Relaxed structures from a DFT study of Si(nPr)(OMe)3 adsorbed on bare Cu2O(111)

They can include metastable forms and reference structures, such as a clean host or a free molecule. Learned potentials proposed many of the starting structures, and made any amorphous part.

A slab (C6Cu64H16O35Si), relaxed in r2SCAN+rVV10 with the first 48 atoms held:
122
Lattice="11.9648 0 0 -5.9824 10.3618 0 0 0 33" pbc="T T F"
O 3.5 1.739 5
O 9.482 1.739 5
O 0.509 6.92 5
O 6.491 6.92 5
Cu -1.04 2.603 5.627
Cu 4.942 2.603 5.627
Cu -4.031 7.784 5.627
Cu 1.951 7.784 5.627
Cu 3.378 0.077 5.687
Cu 9.361 0.077 5.687
Cu 2.124 2.662 5.716
Cu 8.107 2.662 5.716
Cu 0.387 5.258 5.687
Cu 6.369 5.258 5.687
Cu -0.867 7.843 5.716
Cu 5.116 7.843 5.716
O 0.505 3.472 6.111
O 6.487 3.472 6.111
O -2.486 8.653 6.111
O 3.496 8.653 6.111
Cu -2.011 4.684 6.224
Cu 3.971 4.684 6.224
Cu -5.002 9.865 6.224
Cu 0.98 9.865 6.224
O -0.15 0.395 7.472
O 5.833 0.395 7.472
O -3.141 5.576 7.472
O 2.841 5.576 7.472
Cu 0.05 3.676 7.914
Cu 6.032 3.676 7.914
Cu -2.941 8.857 7.914
Cu 3.041 8.857 7.914
Cu 1.334 1.229 8.211
Cu 4.325 1.218 8.158
Cu 7.316 1.229 8.211
Cu 10.307 1.218 8.158
Cu -1.658 6.41 8.211
Cu 1.334 6.399 8.158
Cu 4.325 6.41 8.211
Cu 7.316 6.399 8.158
Cu 2.772 3.872 8.253
Cu 8.754 3.872 8.253
Cu -0.219 9.053 8.253
Cu 5.763 9.053 8.253
O 2.842 2.11 8.836
O 8.824 2.11 8.836
O -0.149 7.291 8.836
O 5.833 7.291 8.836
O 2.683 8.978 9.736
O -3.274 9.178 9.72
O 5.833 3.706 9.763
O -0.273 3.804 9.752
Cu 1.29 4.67 10.287
Cu 7.272 4.736 10.334
Cu 4.358 4.604 10.435
Cu -1.734 4.767 10.36
Cu 2.799 7.243 10.378
Cu -3.264 7.455 10.409
Cu -4.814 9.959 10.418
Cu 5.808 2.012 10.534
Cu -0.311 2.096 10.481
Cu 1.22 9.801 10.541
Cu 4.175 9.804 10.476
Cu -1.741 9.937 10.471
Cu 2.754 2.373 10.634
Cu 8.793 1.881 10.658
Cu 5.756 7.126 10.656
Cu -0.321 7.214 10.66
O 2.835 5.493 10.973
O -3.22 5.702 10.97
O 11.608 0.372 11.176
O 5.75 0.315 11.305
Cu 2.597 0.628 12.373
O 8.825 1.631 12.491
O 2.642 2.518 12.461
Cu 8.649 4.644 12.533
O 5.78 6.982 12.487
O -0.566 7.155 12.491
Cu 1.837 5.551 12.585
Cu -2.031 8.249 12.646
Cu 7.195 8.15 12.65
Cu 4.376 3.038 12.794
Cu 6.018 5.186 12.849
Cu 4.142 7.774 12.83
Cu 2.743 10.193 12.846
Cu 0.183 0.207 12.935
Cu 7.362 2.64 12.945
Cu 1.09 7.856 12.909
Cu 4.991 0.228 13.003
Cu 10.171 2.77 13.008
Cu 1.028 3.218 12.972
Cu -0.567 5.394 13.032
O -3.438 9.301 13.293
O 2.643 8.521 13.507
O 5.939 3.526 13.567
O -0.501 3.753 13.773
O 0.93 0.011 14.7
O 4.062 0.155 14.72
H -2.988 7.233 14.725
H 5.265 1.792 15.107
H 6.475 7.483 15.116
Si -3.458 9.678 15.065
H 11.015 0.641 15.235
H 7.581 5.244 15.357
C -3.391 7.849 15.541
C 0.045 0.598 15.685
C 4.774 0.993 15.665
H 0.377 1.604 15.936
C 7.193 7.298 15.928
H 5.524 0.393 16.184
C 7.227 5.805 16.229
H 4.078 1.426 16.377
H -2.705 7.7 16.382
H 6.238 5.418 16.483
H -5.964 10.344 16.58
O -3.584 10.343 16.614
H 6.806 7.846 16.794
H 7.906 5.589 17.058
H -1.939 9.501 17.599
C -2.953 9.875 17.78
H -3.53 9.066 18.242
H 3.098 0.337 18.495
